Relaxed crystal structures

HgSnSe (Cmme), relaxed in r2SCAN+rVV10:
{"group": "Cmme", "cell": {"a": 5.913, "b": 6.014, "c": 8.958}, "sites": [["Hg", "4c", 0, 0, 0], ["Sn", "4g", 0, 0.25, 0.3358], ["Se", "4g", 0, 0.25, 0.6445]]}

HgSn2SbAs (Imma), relaxed in r2SCAN+rVV10:
{"group": "Imma", "cell": {"a": 4.482, "b": 4.473, "c": 32.011}, "sites": [["Sn", "4e", 0, 0.25, 0.0268], ["Sb", "4e", 0, 0.25, 0.4197], ["Hg", "4e", 0, 0.25, 0.6328], ["As", "4e", 0, 0.25, 0.823], ["Sn", "4e", 0, 0.25, 0.2236]]}

CaHgSn (Pnma), relaxed in r2SCAN+rVV10:
{"group": "Pnma", "cell": {"a": 7.753, "b": 4.758, "c": 8.494}, "sites": [["Ca", "4c", 0.005, 0.25, 0.7072], ["Hg", "4c", 0.1736, 0.25, 0.0841], ["Sn", "4c", 0.2729, 0.25, 0.4074]]}

HgSn2As2 (P-3m1), relaxed in r2SCAN+rVV10:
{"group": "P-3m1", "cell": {"a": 4.143, "c": 9.875}, "sites": [["Hg", "1a", 0, 0, 0], ["As", "2c", 0, 0, 0.2553], ["Sn", "2d", "1/3", "2/3", 0.3843]]}

Na2HgSn (Cmcm), relaxed in r2SCAN+rVV10:
{"group": "Cmcm", "cell": {"a": 9.457, "b": 7.795, "c": 6.008}, "sites": [["Na", "8g", 0.3197, 0.1549, 0.25], ["Hg", "4a", 0, 0, 0], ["Sn", "4c", 0, 0.303, 0.25]]}

K2HgSn (Cmcm), relaxed in r2SCAN+rVV10:
{"group": "Cmcm", "cell": {"a": 10.749, "b": 8.274, "c": 6.559}, "sites": [["K", "8g", 0.3282, 0.153, 0.25], ["Hg", "4a", 0, 0, 0], ["Sn", "4c", 0, 0.2696, 0.25]]}

K2Hg3Sn2 (R-3m), relaxed in r2SCAN+rVV10:
{"group": "R-3m", "cell": {"a": 6.969, "c": 17.023}, "sites": [["K", "3a", 0, 0, 0], ["K", "3b", 0, 0, 0.5], ["Hg", "9e", 0.5, 0, 0], ["Sn", "6c", 0, 0, 0.2185]]}

KHgSn (C2/m), relaxed in r2SCAN+rVV10:
{"group": "I2/m", "cell": {"a": 8.503, "b": 5.028, "c": 8.41, "beta": 91.79}, "sites": [["K", "4i", 0.2384, 0, 0.5677], ["Hg", "4i", 0.4347, 0, 0.1635], ["Sn", "4i", 0.0746, 0, 0.1553]]}

KNaHgSn (P21/m), relaxed in r2SCAN+rVV10:
{"group": "P2_1/m", "cell": {"a": 6.157, "b": 6.186, "c": 6.945, "beta": 103.59}, "sites": [["K", "2e", 0.4507, 0.25, 0.8222], ["Na", "2e", 0.8211, 0.25, 0.4836], ["Hg", "2a", 0, 0, 0], ["Sn", "2e", 0.2628, 0.25, 0.2986]]}
